Relaxed structures from a DFT study of Zn on B's site beside a vacancy of N in free-standing monolayer h-BN

They can include metastable forms and reference structures, such as a clean host or a free molecule. Learned potentials proposed many of the starting structures, and made any amorphous part.

A slab (B80N80Zn, charge -2), relaxed in HSE06:
161
Lattice="22.4557 0 0 -11.2278 19.4472 0 0 0 16" pbc="T T F"
Zn 0.024 0.566 7.515
N 9.834 18.717 7.464
B 1.27 2.132 7.655
B 9.954 17.347 7.732
B 8.679 19.428 7.797
N 1.249 3.594 7.884
N 8.706 16.567 7.924
N 11.225 16.603 7.881
N 19.937 1.432 7.984
B 0.01 4.292 8.041
N 9.978 14.423 8.016
B 8.725 15.148 8.017
B 11.226 15.183 8.001
B -9.963 17.345 8.043
B 7.464 17.287 8.01
N 7.421 18.717 7.999
N 2.52 1.445 8.126
B 18.721 2.144 8.098
N -1.233 3.574 8.147
B 2.479 4.299 8.054
N 0.003 5.756 8.112
N 2.494 5.758 8.126
B 1.244 6.469 8.134
N 8.732 12.255 8.139
N 11.228 12.259 8.145
B 9.981 12.993 8.098
N 7.475 14.407 8.114
N 12.474 14.426 8.124
N 6.212 16.557 8.143
N -9.877 18.726 8.058
B 6.212 19.441 8.141
N 17.445 1.437 8.156
B -1.207 2.103 8.221
B 3.73 2.152 8.243
N 3.75 3.605 8.152
N 18.713 3.595 8.197
B -2.47 4.29 8.172
B 4.98 4.315 8.236
N -2.489 5.75 8.195
N 4.992 5.765 8.22
B -3.729 6.466 8.247
B -1.238 6.465 8.183
B 3.734 6.471 8.184
N -1.245 7.917 8.24
N 1.247 7.921 8.197
N 3.741 7.921 8.211
N 6.238 7.927 8.239
B 0.001 8.633 8.244
B 2.491 8.635 8.223
B 4.986 8.64 8.228
B 7.483 8.649 8.238
N 4.988 10.084 8.237
N 7.485 10.09 8.212
N 9.981 10.094 8.206
N 12.475 10.094 8.24
B 6.235 10.807 8.218
B 8.733 10.818 8.186
B 11.228 10.823 8.197
N 6.233 12.245 8.207
N 13.722 12.256 8.241
B 4.986 12.964 8.248
B 7.482 12.975 8.153
B 12.473 12.995 8.169
N 4.979 14.399 8.249
B -8.729 15.146 8.213
B 6.229 15.126 8.167
N -8.715 16.565 8.213
B 4.978 17.282 8.241
B -8.695 19.439 8.196
N 14.96 1.439 8.329
B 16.219 2.155 8.256
N 6.241 3.605 8.345
N 16.215 3.601 8.278
B 14.977 4.319 8.32
B 17.48 4.309 8.25
N 7.487 5.767 8.306
N 9.981 5.768 8.344
N 12.476 5.767 8.343
N 14.971 5.764 8.316
N 17.469 5.759 8.271
B 6.232 6.481 8.256
B 8.73 6.487 8.305
B 11.228 6.489 8.324
B 13.727 6.486 8.32
B 16.227 6.478 8.296
N -3.738 7.916 8.28
N 8.734 7.93 8.263
N 11.229 7.931 8.282
N 13.724 7.929 8.299
N 16.22 7.923 8.301
B -4.983 8.637 8.304
B -2.489 8.632 8.283
B 14.974 8.647 8.298
B 9.98 8.654 8.251
B 12.477 8.654 8.274
N -4.987 10.08 8.331
N -2.493 10.078 8.331
N 0 10.079 8.301
N 2.493 10.081 8.266
N 14.971 10.089 8.294
B -6.235 10.806 8.323
B -1.246 10.796 8.344
B 1.246 10.797 8.306
B 3.739 10.8 8.263
B 13.723 10.819 8.258
N -6.235 12.244 8.344
N 3.738 12.24 8.287
B -7.484 12.975 8.298
B 2.492 12.959 8.337
N -7.478 14.406 8.31
B 3.737 15.121 8.315
N 3.729 16.558 8.328
B -7.479 17.292 8.341
N 4.961 18.72 8.251
B 3.732 19.444 8.331
B 5.008 0.001 8.428
B 12.473 -0.001 8.45
N 5.003 1.444 8.394
N 12.473 1.441 8.436
B 6.233 2.16 8.41
B 11.228 2.162 8.449
B 13.723 2.16 8.379
N 8.735 3.606 8.415
N 11.228 3.605 8.413
N 13.721 3.603 8.363
B 7.479 4.322 8.358
B 9.979 4.325 8.393
B 12.477 4.324 8.375
B -3.739 10.798 8.354
N -3.739 12.238 8.399
N -1.246 12.238 8.398
N 1.246 12.239 8.354
B -4.988 12.963 8.394
B -2.493 12.959 8.427
B 0 12.958 8.401
N -4.983 14.399 8.435
N 0 14.398 8.447
N 2.489 14.398 8.367
B -6.235 15.128 8.395
B 1.246 15.12 8.424
N -6.222 16.559 8.431
N 1.243 16.559 8.45
B 2.49 17.282 8.397
N -7.433 18.722 8.365
N 2.483 18.722 8.404
B 7.493 0 8.514
B 9.983 0 8.512
N 7.493 1.443 8.481
N 9.983 1.442 8.489
B 8.731 2.163 8.465
N -2.491 14.397 8.475
B -3.74 15.122 8.48
B -1.247 15.12 8.483
N -3.733 16.559 8.518
N -1.244 16.559 8.516
B -4.985 17.285 8.492
B -2.492 17.283 8.529
B 0 17.282 8.492
N -4.965 18.723 8.504
N -2.484 18.724 8.536
N 0 18.724 8.498

A slab (B80N80Zn, charge +1, net moment 1 μB), relaxed in rev-vdW-DF2:
161
Lattice="22.5838 0 0 -11.2919 19.5581 0 0 0 16" pbc="T T F"
Zn 0.001 0.547 7.782
N -9.914 18.843 7.823
N 9.915 18.843 7.798
N 2.566 1.45 7.941
N 20.017 1.45 7.915
B 1.337 2.172 7.898
B 21.248 2.172 7.884
N -1.26 3.59 7.927
N 1.261 3.59 7.936
B 0 4.326 7.945
B 11.292 15.251 7.939
N 8.763 16.667 7.933
N 11.292 16.7 7.878
B -10.017 17.42 7.88
B 10.018 17.42 7.862
B -8.694 19.534 7.923
B 8.694 19.534 7.891
B 17.512 -0.001 8.046
B 3.815 2.184 8.021
B 18.769 2.184 7.996
N 3.784 3.625 8.032
N 18.8 3.625 8.017
B 2.529 4.338 7.994
B 20.055 4.338 7.985
N -2.513 5.78 8.015
N 0 5.765 7.986
N 2.514 5.78 8.018
B -1.257 6.503 8.013
B 1.257 6.503 8.014
N -1.254 7.948 8.046
N 1.255 7.948 8.043
N 8.784 12.327 8.04
N 11.292 12.331 8.033
B 7.524 13.044 8.043
B 10.039 13.058 8.013
B 12.545 13.058 8.023
N -7.52 14.49 8.047
N 7.52 14.49 8.02
N 10.037 14.509 7.968
N 12.547 14.509 7.979
B -8.773 15.221 7.994
B 8.773 15.221 7.972
N -8.762 16.667 7.959
N 6.25 16.653 8.044
B -7.498 17.379 8.014
B 7.498 17.379 7.98
N -7.454 18.827 8.011
N 7.454 18.827 7.975
B 5.071 -0.001 8.079
N 5.056 1.452 8.081
N 17.528 1.452 8.053
B 6.303 2.179 8.131
B 16.281 2.179 8.11
N 6.289 3.628 8.127
N 16.295 3.628 8.113
B 5.039 4.354 8.083
B 15.043 4.356 8.146
B 17.545 4.354 8.072
N 5.028 5.798 8.084
N 7.535 5.803 8.14
N 15.049 5.803 8.139
N 17.556 5.798 8.081
B 3.771 6.515 8.057
B 6.283 6.526 8.109
B 8.787 6.53 8.147
B 13.797 6.53 8.148
B 16.302 6.526 8.111
B 18.813 6.515 8.057
N -3.765 7.96 8.074
N 3.766 7.96 8.068
N 6.277 7.972 8.1
N 8.786 7.978 8.124
N 11.292 7.98 8.135
N 13.798 7.978 8.13
N 16.307 7.972 8.108
B -2.51 8.68 8.07
B 0 8.677 8.057
B 2.51 8.68 8.064
B 5.02 8.69 8.084
B 7.531 8.701 8.104
B 10.04 8.705 8.117
B 12.544 8.705 8.121
B 15.053 8.701 8.114
B 17.564 8.69 8.095
N -5.019 10.138 8.101
N -2.508 10.128 8.094
N 0 10.124 8.086
N 2.508 10.128 8.083
N 5.019 10.138 8.085
N 7.53 10.149 8.085
N 15.054 10.149 8.1
N 10.038 10.155 8.086
N 12.546 10.155 8.092
B -6.273 10.866 8.099
B -3.762 10.858 8.105
B -1.253 10.852 8.102
B 1.253 10.852 8.096
B 3.762 10.858 8.089
B 6.274 10.866 8.08
B 8.783 10.877 8.071
B 11.292 10.883 8.071
B 13.801 10.877 8.083
N -6.271 12.314 8.093
N -3.76 12.305 8.12
N -1.253 12.301 8.128
N 1.253 12.301 8.12
N 3.761 12.305 8.1
N 6.271 12.314 8.069
N 13.8 12.327 8.056
B -7.524 13.044 8.066
B -5.013 13.032 8.111
B -2.506 13.027 8.136
B 0 13.027 8.138
B 2.507 13.027 8.12
B 5.013 13.032 8.086
N -5.01 14.48 8.117
N 2.504 14.477 8.139
N 5.01 14.48 8.088
B -6.262 15.205 8.081
B -3.755 15.204 8.147
B 3.755 15.204 8.122
B 6.262 15.205 8.05
N -6.25 16.653 8.078
N 3.749 16.652 8.135
B -4.996 17.379 8.127
B 4.995 17.379 8.096
N -4.981 18.829 8.135
N 4.981 18.829 8.104
B 7.555 0.001 8.174
B 10.046 0 8.216
B 12.538 0 8.208
B 15.029 0.001 8.151
N 7.549 1.451 8.175
N 10.044 1.451 8.217
N 12.54 1.451 8.21
N 15.035 1.451 8.155
B 8.796 2.179 8.196
B 11.292 2.18 8.214
B 13.788 2.179 8.185
N 8.791 3.629 8.186
N 11.292 3.629 8.204
N 13.793 3.629 8.179
B 7.541 4.356 8.154
B 10.042 4.356 8.19
B 12.542 4.356 8.187
N 10.04 5.805 8.17
N 12.544 5.805 8.17
B 11.292 6.532 8.161
N -2.504 14.477 8.157
N 0 14.475 8.164
B -1.25 15.202 8.175
B 1.251 15.202 8.165
N -3.749 16.652 8.162
N -1.249 16.651 8.196
N 1.25 16.651 8.186
B -2.499 17.379 8.19
B 0 17.38 8.203
B 2.499 17.379 8.171
N -2.493 18.83 8.202
N 0 18.83 8.218
N 2.493 18.829 8.184

A slab (B80N80Zn), relaxed in rev-vdW-DF2:
161
Lattice="22.5838 0 0 -11.2919 19.5581 0 0 0 16" pbc="T T F"
B 10.046 0 7.941
B 12.538 0 7.94
B 15.029 0 7.95
N 10.044 1.451 7.949
N 12.539 1.451 7.949
N 0 14.474 7.946
B -1.251 15.201 7.945
B 1.251 15.201 7.942
N -1.249 16.65 7.937
N 1.249 16.65 7.934
N 3.747 16.651 7.948
B -2.498 17.378 7.947
B 0 17.378 7.933
B 2.498 17.378 7.939
N -2.492 18.829 7.946
N 0 18.829 7.933
N 2.492 18.829 7.94
B 7.555 0 7.964
Zn 0 0.545 8.018
N 2.569 1.452 8.038
N 5.059 1.452 8.004
N 7.55 1.451 7.968
N 15.033 1.451 7.957
N 17.525 1.452 7.963
N 20.015 1.452 7.968
B 1.337 2.165 8.028
B 3.816 2.182 8.019
B 6.303 2.179 7.987
B 8.797 2.179 7.962
B 11.292 2.18 7.954
B 13.787 2.179 7.959
B 16.281 2.179 7.965
B 18.768 2.182 7.97
B 21.247 2.165 7.987
N -1.261 3.589 7.994
N 1.261 3.589 8.016
N 3.785 3.626 8.012
N 6.291 3.629 7.99
N 8.792 3.63 7.973
N 11.292 3.63 7.969
N 13.792 3.63 7.972
N 16.293 3.629 7.976
N 18.799 3.626 7.98
B 0 4.321 8.005
B 2.527 4.335 8.014
B 20.056 4.335 7.989
B 5.04 4.354 8.002
B 7.542 4.356 7.985
B 10.042 4.357 7.977
B 12.542 4.357 7.978
B 15.042 4.356 7.981
B 17.544 4.354 7.984
N -2.513 5.78 7.994
N 0 5.764 8.003
N 2.513 5.78 8.01
N 5.028 5.799 8.004
N 7.536 5.804 7.994
N 10.04 5.806 7.992
N 12.544 5.806 7.994
N 15.048 5.804 7.994
N 17.556 5.799 7.994
B -1.257 6.501 7.997
B 1.257 6.501 8.006
B 3.771 6.514 8.008
B 6.282 6.527 8.001
B 8.788 6.532 7.998
B 11.292 6.533 8
B 13.796 6.532 8.001
B 16.301 6.527 7.999
B 18.813 6.514 7.995
N -1.254 7.948 7.995
N 1.254 7.948 8.003
N -3.765 7.96 7.998
N 3.765 7.96 8.007
N 6.277 7.973 8.004
N 8.786 7.979 8.008
N 11.292 7.981 8.014
N 13.798 7.979 8.014
N 16.306 7.973 8.008
B -2.51 8.68 7.994
B 0 8.676 7.995
B 2.51 8.68 8.003
B 5.021 8.691 8.004
B 7.532 8.703 8.007
B 10.039 8.708 8.015
B 12.545 8.708 8.019
B 15.052 8.702 8.015
B 17.563 8.691 8.004
N -5.018 10.137 8.004
N -2.508 10.127 7.988
N 0 10.123 7.988
N 2.508 10.127 7.994
N 5.018 10.138 7.998
N 7.53 10.149 8.009
N 15.054 10.149 8.022
N 10.038 10.156 8.023
N 12.545 10.156 8.029
B -6.273 10.868 8.013
B -3.762 10.857 7.992
B -1.254 10.851 7.981
B 1.254 10.851 7.984
B 3.762 10.857 7.99
B 6.273 10.868 8.001
B 8.784 10.881 8.016
B 11.292 10.885 8.029
B 13.8 10.881 8.028
N -6.27 12.314 8.012
N -3.759 12.304 7.984
N -1.253 12.299 7.968
N 1.253 12.299 7.97
N 3.759 12.304 7.977
N 6.27 12.314 7.994
N 8.783 12.328 8.015
N 11.292 12.333 8.031
N 13.801 12.328 8.032
B -7.525 13.045 8.022
B -5.013 13.032 7.995
B -2.506 13.027 7.969
B 0 13.025 7.961
B 2.506 13.027 7.965
B 5.013 13.032 7.98
B 7.525 13.046 8.001
B 10.038 13.063 8.021
B 12.546 13.063 8.033
N -7.519 14.491 8.021
N -5.007 14.479 7.989
N -2.503 14.475 7.958
N 2.503 14.475 7.951
N 5.007 14.479 7.969
N 7.519 14.491 7.992
N 10.037 14.51 8.016
N 12.547 14.51 8.033
B -8.774 15.226 8.03
B -6.261 15.206 8.005
B -3.755 15.202 7.969
B 3.754 15.202 7.955
B 6.261 15.206 7.975
B 8.775 15.226 7.998
B 11.292 15.254 8.023
N -8.761 16.668 8.035
N -6.247 16.652 8.005
N -3.747 16.651 7.963
N 6.247 16.652 7.966
N 8.761 16.668 7.985
N 11.292 16.703 8.02
B -10.018 17.427 8.042
B -7.5 17.377 8.025
B -4.997 17.377 7.983
B 4.997 17.377 7.955
B 7.5 17.377 7.97
B 10.019 17.427 7.99
N -7.453 18.826 8.029
N -4.979 18.829 7.981
N 4.979 18.829 7.954
N 7.453 18.826 7.961
N 9.918 18.847 7.965
B -8.699 19.532 8.049
B 8.7 19.532 7.962
B -6.221 19.555 8.005
B 6.221 19.555 7.959
N -9.918 18.847 8.067

A slab (B80N80Zn, charge -1, net moment 1 μB), relaxed in rev-vdW-DF2:
161
Lattice="22.5838 0 0 -11.2919 19.5581 0 0 0 16" pbc="T T F"
N 9.925 18.843 7.738
N 7.454 18.825 7.834
B 8.714 19.54 7.811
B 15.032 -0.001 7.919
N 15.034 1.45 7.922
N 17.528 1.45 7.874
N 20.021 1.448 7.904
B 1.299 2.142 7.901
B 16.291 2.175 7.91
B 18.791 2.172 7.905
N 16.297 3.627 7.94
N 7.518 14.49 7.939
B 6.261 15.209 7.925
B 8.775 15.231 7.927
N 3.746 16.651 7.939
N 6.246 16.651 7.887
N 8.76 16.666 7.877
B 4.999 17.379 7.902
B 7.503 17.382 7.858
B 10.02 17.44 7.866
N 4.978 18.827 7.889
B 6.229 19.555 7.864
B 12.539 -0.001 7.985
Zn 0.001 0.564 7.997
N 12.539 1.45 7.982
B 11.292 2.178 8.015
B 13.791 2.177 7.955
N 1.256 3.594 7.984
N 11.292 3.628 8.013
N 13.793 3.628 7.964
N 18.804 3.624 7.973
B 0 4.315 8.033
B 2.509 4.325 8.048
B 17.558 4.346 7.968
B 20.075 4.325 8.019
B 10.039 4.354 8.038
B 12.544 4.354 7.99
B 15.05 4.352 7.96
N -2.51 5.782 8.021
N 0 5.775 8.04
N 10.039 5.804 8.03
N 12.544 5.804 7.996
N 15.05 5.802 7.98
N 17.559 5.797 7.992
B -1.252 6.5 8.039
B 1.252 6.5 8.044
B 8.784 6.529 8.04
B 11.292 6.531 8.012
B 13.799 6.529 7.993
B 16.308 6.522 7.993
B 18.822 6.509 8.012
N -3.764 7.961 8.027
N -1.254 7.955 8.045
N 1.254 7.955 8.045
N 6.275 7.972 8.045
N 8.784 7.978 8.028
N 11.292 7.98 8.012
N 13.799 7.978 8.005
N 16.308 7.972 8.01
B -5.017 8.689 8.026
B -2.507 8.68 8.04
B 0 8.677 8.046
B 2.507 8.68 8.045
B 5.017 8.689 8.042
B 7.528 8.701 8.03
B 10.038 8.707 8.016
B 12.546 8.707 8.011
B 15.055 8.701 8.014
N -5.017 10.138 8.042
N -2.507 10.131 8.049
N 0 10.129 8.046
N 2.507 10.131 8.037
N 5.017 10.138 8.026
N 7.528 10.149 8.014
N 15.055 10.149 8.03
N 10.038 10.155 8.009
N 12.546 10.155 8.018
B -6.271 10.868 8.046
B 1.253 10.853 8.039
B 3.761 10.858 8.024
B 6.271 10.868 8.01
B 8.783 10.882 8.003
B 11.292 10.887 8.012
B 13.801 10.882 8.031
N 1.253 12.303 8.031
N 3.759 12.306 8.006
N 6.269 12.314 7.987
N 8.782 12.328 7.985
N 11.292 12.333 8.011
N 13.801 12.328 8.049
B 0 13.027 8.042
B 2.505 13.029 8.011
B 5.013 13.034 7.983
B 7.524 13.048 7.971
B 10.038 13.067 7.987
B 12.546 13.067 8.038
N 0 14.476 8.038
N 2.502 14.476 7.994
N 5.006 14.479 7.955
N 10.037 14.511 7.965
B 1.251 15.203 8.01
B 3.755 15.204 7.962
B 11.292 15.265 8.007
N 1.248 16.651 7.999
N 11.292 16.705 8.001
B 0 17.379 8.028
B 2.499 17.379 7.962
N 0 18.829 8.022
N 2.491 18.828 7.952
B 7.551 -0.001 8.132
B 10.044 -0.001 8.058
N 2.563 1.449 8.142
N 7.549 1.45 8.126
N 10.044 1.45 8.053
B 21.286 2.141 8.14
B 6.293 2.175 8.143
B 8.792 2.177 8.084
N -1.257 3.593 8.075
N 3.779 3.624 8.091
N 6.287 3.627 8.113
N 8.79 3.628 8.071
B 5.025 4.346 8.093
B 7.534 4.352 8.083
N 2.51 5.782 8.056
N 5.024 5.798 8.072
N 7.533 5.802 8.062
B 3.762 6.509 8.062
B 6.275 6.523 8.061
N 3.763 7.962 8.051
B -3.761 10.858 8.053
B -1.253 10.853 8.05
N -6.269 12.314 8.067
N -3.759 12.305 8.068
N -1.253 12.302 8.054
B -7.525 13.048 8.072
B -5.013 13.034 8.08
B -2.506 13.029 8.067
N -7.518 14.49 8.102
N -5.006 14.479 8.105
N -2.502 14.476 8.078
N 12.547 14.511 8.055
B -8.775 15.231 8.101
B -6.262 15.209 8.125
B -3.755 15.204 8.102
B -1.251 15.203 8.059
N -8.76 16.665 8.148
N -3.746 16.651 8.12
N -1.249 16.651 8.061
B -10.02 17.44 8.141
B -2.499 17.379 8.094
N -2.491 18.828 8.097
N 5.055 1.45 8.183
B 3.793 2.172 8.152
N -6.246 16.651 8.162
B -7.504 17.382 8.182
B -4.999 17.379 8.153
N -7.454 18.825 8.211
N -4.979 18.827 8.166
B -8.714 19.54 8.219
B -6.229 19.555 8.189
N -9.926 18.842 8.262

A slab (B80N80Zn, charge -2), relaxed in rev-vdW-DF2:
161
Lattice="22.5838 0 0 -11.2919 19.5581 0 0 0 16" pbc="T T F"
B 7.509 -0.001 7.316
B 10.031 0 7.296
B 12.552 0 7.298
B 15.074 -0.001 7.32
N 7.5 1.449 7.337
N 10.029 1.45 7.317
N 12.554 1.45 7.32
N 15.082 1.449 7.343
B 8.76 2.168 7.348
B 11.292 2.169 7.34
N -1.257 16.664 7.313
N 1.256 16.664 7.314
B -2.517 17.387 7.316
B 0 17.388 7.298
B 2.517 17.387 7.318
N -5.028 18.833 7.339
N -2.516 18.836 7.295
N 0 18.837 7.286
N 2.515 18.836 7.298
N 5.028 18.833 7.343
N 4.962 1.446 7.41
N 17.621 1.446 7.416
B 6.219 2.163 7.39
B 13.823 2.168 7.353
B 16.364 2.163 7.397
N 6.245 3.616 7.434
N 8.768 3.618 7.397
N 11.291 3.619 7.39
N 13.814 3.618 7.404
N 16.338 3.616 7.442
B 7.502 4.335 7.44
B 10.028 4.338 7.422
B 12.555 4.338 7.426
B 15.081 4.335 7.448
B 0 13.046 7.445
N -2.511 14.491 7.4
N 0 14.493 7.381
N 2.51 14.491 7.4
B -3.77 15.215 7.406
B -1.257 15.217 7.361
B 1.257 15.217 7.362
B 3.77 15.215 7.407
N -3.769 16.661 7.354
N 3.768 16.661 7.356
B -5.033 17.386 7.384
B 5.032 17.386 7.387
B -6.3 19.554 7.406
B 6.299 19.554 7.41
B 3.654 2.149 7.49
B 18.929 2.149 7.495
N 3.723 3.612 7.543
N 18.86 3.612 7.548
B 4.975 4.327 7.511
B 17.608 4.327 7.519
N 7.515 5.788 7.497
N 10.033 5.789 7.48
N 12.55 5.789 7.483
N 15.068 5.788 7.505
B 6.254 6.508 7.54
B 8.772 6.511 7.515
B 11.292 6.512 7.51
B 13.811 6.511 7.52
B 16.329 6.508 7.547
B -1.255 10.875 7.547
B 1.255 10.875 7.547
B 3.764 10.871 7.549
N -3.765 12.319 7.504
N -1.255 12.323 7.479
N 1.255 12.323 7.479
N 3.764 12.319 7.503
B -5.022 13.042 7.516
B -2.512 13.045 7.459
B 2.511 13.045 7.458
B 5.021 13.042 7.516
N -5.02 14.487 7.473
N 5.019 14.487 7.474
B -6.28 15.215 7.528
B 6.28 15.215 7.529
N -6.276 16.657 7.486
N 6.275 16.657 7.488
N -7.524 18.827 7.521
N 7.523 18.827 7.524
N 2.394 1.436 7.557
N 20.189 1.436 7.561
N 5 5.787 7.556
N 17.583 5.787 7.562
B -3.745 6.511 7.621
B 3.745 6.511 7.617
N -3.758 7.97 7.614
N 3.757 7.97 7.61
N 6.266 7.963 7.57
N 8.778 7.962 7.563
N 11.292 7.962 7.571
N 13.805 7.962 7.567
N 16.317 7.963 7.576
B -5.012 8.689 7.589
B -2.508 8.701 7.62
B 0 8.706 7.641
B 2.507 8.701 7.618
B 5.011 8.689 7.585
B 7.522 8.688 7.579
B 10.035 8.689 7.594
B 12.548 8.689 7.596
B 15.061 8.688 7.584
N -5.017 10.142 7.574
N 5.016 10.142 7.571
N 7.526 10.139 7.604
N 10.036 10.138 7.647
N 12.547 10.138 7.649
N 15.057 10.139 7.607
N -2.51 10.152 7.573
N 0 10.157 7.581
N 2.509 10.152 7.571
B -6.273 10.866 7.585
B -3.765 10.871 7.551
B 6.272 10.866 7.582
B 8.782 10.869 7.645
B 13.801 10.869 7.647
N -6.274 12.314 7.573
N 6.273 12.314 7.572
B -7.53 13.044 7.629
B 7.53 13.044 7.629
N -7.528 14.486 7.628
N 7.527 14.486 7.628
B -7.54 17.388 7.601
B 7.54 17.388 7.603
B -1.031 2.155 7.687
B 1.03 2.155 7.685
B -2.465 4.327 7.668
B 2.464 4.327 7.665
N -2.494 5.797 7.681
N 2.494 5.797 7.678
B -1.252 6.535 7.716
B 1.252 6.535 7.715
N -1.255 7.989 7.667
N 1.255 7.989 7.666
B 11.292 10.87 7.684
N 8.783 12.315 7.682
N 13.8 12.315 7.683
N -1.215 3.629 7.75
N 1.215 3.629 7.75
B 0 4.383 7.766
N 0 5.835 7.763
N 11.292 12.314 7.751
B 10.039 13.054 7.76
B 12.544 13.054 7.76
N 10.038 14.493 7.837
N 12.545 14.493 7.837
B -8.784 15.224 7.751
B 8.783 15.224 7.751
N -8.775 16.655 7.783
N 8.775 16.655 7.784
B -8.793 19.54 7.76
B 8.793 19.54 7.763
B 11.292 15.25 7.934
N 11.292 16.678 8.102
B -10.014 17.428 8.068
B 10.014 17.428 8.069
N -9.901 18.82 8.229
N 9.9 18.82 8.231
Zn 0 0.522 8.714
